Relaxed point defects in ZnIn2SnSb4 (I-42m)

Each is one defect in a periodic cell, named by the atoms that it adds and removes. Nearby atoms may have rearranged, and its site needn't be the most stable one. Unless it was free, the lattice is the bulk crystal's, which may come from another functional.

One interstitial Se atom (In12Sb24SeSn6Zn6, charge -2), relaxed in r2SCAN:
49
Lattice="3.215 -9.645 -6.4595 3.215 9.645 -6.4595 9.645 -3.215 6.4595" pbc="T T T"
Zn 6.497 0.057 -12.762
In 6.407 -3.205 -9.65
In 9.59 -0.012 -9.633
In 6.284 3.282 -9.643
Sb 4.703 -4.792 -8.029
Sb 8.18 -1.806 -7.953
Sb 4.633 1.769 -7.851
Zn 9.686 -3.404 -6.51
Zn 3.271 -3.209 -6.476
Sn 6.455 -0.058 -6.548
Sn 6.42 -6.37 -6.399
Sn 12.865 -0.023 -6.404
Zn 9.623 3.174 -6.425
Sn 6.405 6.396 -6.413
Sb 11.169 -1.853 -5.023
Sb 4.792 -1.695 -4.885
Sb 8.094 1.609 -4.909
Sb 4.735 -8.012 -4.8
Sb 8.129 -4.73 -4.817
Sb 4.715 4.732 -4.834
Sb 14.602 -4.61 -4.741
In 9.638 -0.175 -3.369
In 9.634 -6.47 -3.164
In 12.837 -3.138 -3.156
In 3.263 -0.056 -3.166
In 6.408 3.124 -3.232
In 9.435 6.436 -3.176
In 6.433 -3.194 -3.148
Sb 12 0.808 -2.216
Sb 11.263 -11.443 -1.457
Sb 7.942 -8.004 -1.488
Sb 4.874 -4.924 -1.515
Sb 11.312 -4.888 -1.503
Sb 1.54 -1.506 -1.468
Sb 7.95 -1.47 -1.49
Sb 4.872 1.527 -1.465
Sb 7.964 4.696 -1.498
Sn 10.649 3.885 -0.827
Se 10.304 1.405 -0.062
Sn 9.606 -3.216 0.037
Zn 6.456 0.071 0.141
Zn 12.665 0.032 0.302
Sb 11.314 -7.856 1.519
Sb 7.846 -4.836 1.564
Sb 4.832 -1.484 1.551
Sb 7.987 1.628 1.59
Sb 11.224 -1.624 1.75
In 9.563 -6.301 3.273
In 9.427 -0.039 3.3

One interstitial Se atom (In12Sb24SeSn6Zn6), loosely relaxed in r2SCAN:
49
Lattice="3.215 -9.645 -6.4595 3.215 9.645 -6.4595 9.645 -3.215 6.4595" pbc="T T T"
In 6.371 -3.214 -9.784
In 9.705 -0.473 -9.569
In 6.274 3.29 -9.644
Sb 4.651 -4.628 -8.082
Sb 4.691 1.641 -8.014
Sb 7.984 -1.832 -7.895
Sn 6.544 -6.003 -6.518
Zn 3.22 -3.092 -6.465
Zn 9.833 -3.106 -6.468
Sn 6.414 0.034 -6.424
Sn 6.407 6.473 -6.43
Se 5.178 -9.4 -5.414
Sb 14.415 -4.774 -4.92
Sb 8.278 -4.479 -4.872
Sb 4.714 -1.613 -4.853
Sb 11.245 -1.572 -4.904
Sb 8.1 1.726 -4.895
Sb 4.729 4.739 -4.924
Sb 5.536 -7.158 -4.177
In 9.55 -6.402 -3.256
In 12.862 3.095 -3.329
In 6.405 -3.166 -3.2
In 12.777 -3.237 -3.228
In 3.137 0.04 -3.175
In 9.599 -0.002 -3.239
In 6.367 3.197 -3.204
In 9.78 6.301 -3.217
Sb 7.781 -7.995 -1.703
Sb 1.459 -1.633 -1.633
Sb 11.297 1.513 -1.57
Sb 7.96 4.89 -1.579
Sb 11.323 -11.315 -1.516
Sb 11.237 -4.881 -1.532
Sb 4.812 -4.831 -1.531
Sb 7.898 -1.466 -1.517
Sb 4.78 1.614 -1.467
Sn 9.616 -9.547 -0.087
Zn 6.352 -6.419 -0.088
Zn 12.695 6.257 -0.07
Sn 9.593 -3.167 0.012
Zn 12.838 0.005 -0.024
Zn 6.352 0.067 0.025
Sn 9.579 3.165 -0.018
Sb 11.376 -7.953 1.452
Sb 7.984 -4.995 1.482
Sb 5.047 -1.668 1.575
Sb 11.303 -1.498 1.559
Sb 7.899 1.53 1.584
In 9.605 -0.007 3.236

One interstitial Se atom (In12Sb24SeSn6Zn6, charge +2), loosely relaxed in r2SCAN:
49
Lattice="3.215 -9.645 -6.4595 3.215 9.645 -6.4595 9.645 -3.215 6.4595" pbc="T T T"
In 6.464 -3.338 -9.652
In 9.662 -0.094 -9.673
Sb 4.766 1.69 -8.081
Sb 8.066 -1.685 -8.028
Sb 4.751 -4.703 -7.925
Sn 6.626 -6.265 -6.546
Zn 9.671 -3.157 -6.526
Zn 3.223 -3.088 -6.464
Sn 6.434 0.049 -6.486
Sn 6.452 6.404 -6.374
Sb 11.207 -1.643 -5.004
Sb 8.189 -4.605 -4.881
Sb 4.75 -1.61 -4.899
Sb 8.153 1.687 -4.939
Sb 4.734 4.686 -4.928
Sb 14.274 -5.141 -4.773
Sb 5.032 -7.704 -4.717
In 12.863 -3.167 -3.318
In 9.663 -0.025 -3.29
In 6.463 3.194 -3.289
In 9.675 -6.34 -3.241
In 6.436 -3.131 -3.236
In 3.235 0.092 -3.229
In 9.678 6.3 -3.208
In 3.185 -6.217 -3.117
Sb 11.187 -10.944 -1.737
Sb 7.847 -7.801 -1.652
Sb 11.355 -4.816 -1.571
Sb 1.652 -1.609 -1.586
Sb 7.982 -1.491 -1.557
Sb 11.334 1.49 -1.604
Sb 7.936 4.866 -1.557
Sb 4.951 -4.79 -1.49
Sb 4.963 1.535 -1.548
Zn 12.882 -0.021 -0.077
Sn 9.504 3.023 -0.102
Sn 9.516 -9.394 -0.013
Zn 6.419 -6.363 0.015
Sn 9.658 -3.169 -0.015
Zn 6.425 -0.047 0.007
Zn 12.696 5.512 0.046
Se 12.363 -11.439 0.591
Sb 11.355 -7.856 1.523
Sb 8.033 -4.898 1.545
Sb 11.358 -1.498 1.524
Sb 4.96 -1.561 1.614
Sb 7.852 1.493 1.565
In 9.789 0.178 3.118
In 9.663 -6.441 3.237

One interstitial Se atom (In12Sb24SeSn6Zn6, charge -1, atomic moments summing to 0.5 μB), loosely relaxed in r2SCAN:
49
Lattice="3.215 -9.645 -6.4595 3.215 9.645 -6.4595 9.645 -3.215 6.4595" pbc="T T T"
In 6.389 -3.212 -9.662
In 9.591 0.001 -9.654
In 6.304 3.264 -9.637
Sb 4.7 -4.77 -8.002
Sb 8.16 -1.786 -7.986
Sb 4.715 1.696 -7.854
Zn 9.657 -3.349 -6.505
Sn 6.455 -0.095 -6.515
Sn 6.425 -6.377 -6.417
Zn 3.201 -3.255 -6.424
Sn 12.883 -0.022 -6.42
Zn 9.639 3.176 -6.443
Sn 6.425 6.399 -6.418
Zn 3.302 -9.563 -6.315
Zn 3.165 3.154 -6.185
Sb 11.199 -1.848 -5.031
Sb 8.126 -4.734 -4.852
Sb 4.764 -1.73 -4.889
Sb 8.091 1.61 -4.937
Sb 4.749 -7.997 -4.812
Sb 4.736 4.748 -4.841
Sb 14.621 -4.555 -4.714
In 9.603 -0.207 -3.436
In 9.653 -6.429 -3.182
In 6.42 -3.231 -3.173
In 3.253 -0.08 -3.17
In 6.436 3.149 -3.246
In 9.452 6.453 -3.204
In 12.838 -3.14 -3.136
In 12.684 3.378 -3.094
Sb 11.799 0.887 -2.084
Sb 11.273 -11.442 -1.476
Sb 7.963 -8.004 -1.517
Sb 4.871 -4.934 -1.516
Sb 11.326 -4.897 -1.496
Sb 1.546 -1.515 -1.452
Sb 7.962 -1.508 -1.54
Sb 4.865 1.554 -1.523
Sb 7.928 4.773 -1.515
Sn 10.59 4.011 -0.766
Sn 9.613 -3.223 0.024
Zn 6.408 0.026 0.005
Se 10.431 1.532 0.118
Sb 4.84 -1.47 1.542
Sb 11.241 -7.882 1.61
Sb 7.851 -4.833 1.554
Sb 7.899 1.452 1.629
Sb 11.272 -1.643 1.704
In 9.532 -0.087 3.318

One interstitial Se atom (In12Sb24SeSn6Zn6, charge +1, atomic moments summing to 0.5 μB), loosely relaxed in r2SCAN:
49
Lattice="3.215 -9.645 -6.4595 3.215 9.645 -6.4595 9.645 -3.215 6.4595" pbc="T T T"
In 6.394 -3.208 -9.763
In 9.752 -0.336 -9.549
In 6.234 3.342 -9.541
Sb 4.699 -4.651 -8.034
Sb 4.682 1.619 -7.991
Sb 8.013 -1.767 -7.93
Sn 6.62 -6.066 -6.52
Zn 3.24 -3.097 -6.467
Zn 9.79 -3.108 -6.483
Sn 6.427 0.033 -6.416
Sn 6.386 6.485 -6.416
Se 5.128 -9.555 -5.509
Sb 14.399 -4.815 -4.913
Sb 8.267 -4.496 -4.854
Sb 4.721 -1.615 -4.858
Sb 11.222 -1.584 -4.914
Sb 8.102 1.732 -4.891
Sb 4.721 4.739 -4.921
Sb 5.369 -7.313 -4.32
In 12.793 3.096 -3.313
In 9.597 -6.386 -3.246
In 6.406 -3.155 -3.203
In 12.788 -3.227 -3.246
In 9.601 0.004 -3.244
In 3.153 0.052 -3.197
In 6.378 3.215 -3.215
In 9.726 6.327 -3.239
Sb 1.464 -1.624 -1.667
Sb 11.302 -11.296 -1.562
Sb 7.883 -7.936 -1.6
Sb 7.947 4.901 -1.575
Sb 11.269 -4.877 -1.533
Sb 4.831 -4.807 -1.513
Sb 7.923 -1.482 -1.519
Sb 11.286 1.5 -1.548
Sb 4.834 1.578 -1.491
Zn 6.348 -6.403 -0.059
Zn 12.576 6.215 -0.136
Sn 9.645 -9.569 -0.038
Sn 9.615 -3.177 0.01
Zn 12.842 -0.002 -0.012
Zn 6.401 0.055 0.015
Sn 9.554 3.157 -0.023
Sb 11.384 -7.916 1.49
Sb 7.972 -4.964 1.488
Sb 5.016 -1.613 1.557
Sb 11.303 -1.496 1.561
Sb 7.905 1.523 1.597
In 9.64 0.019 3.244
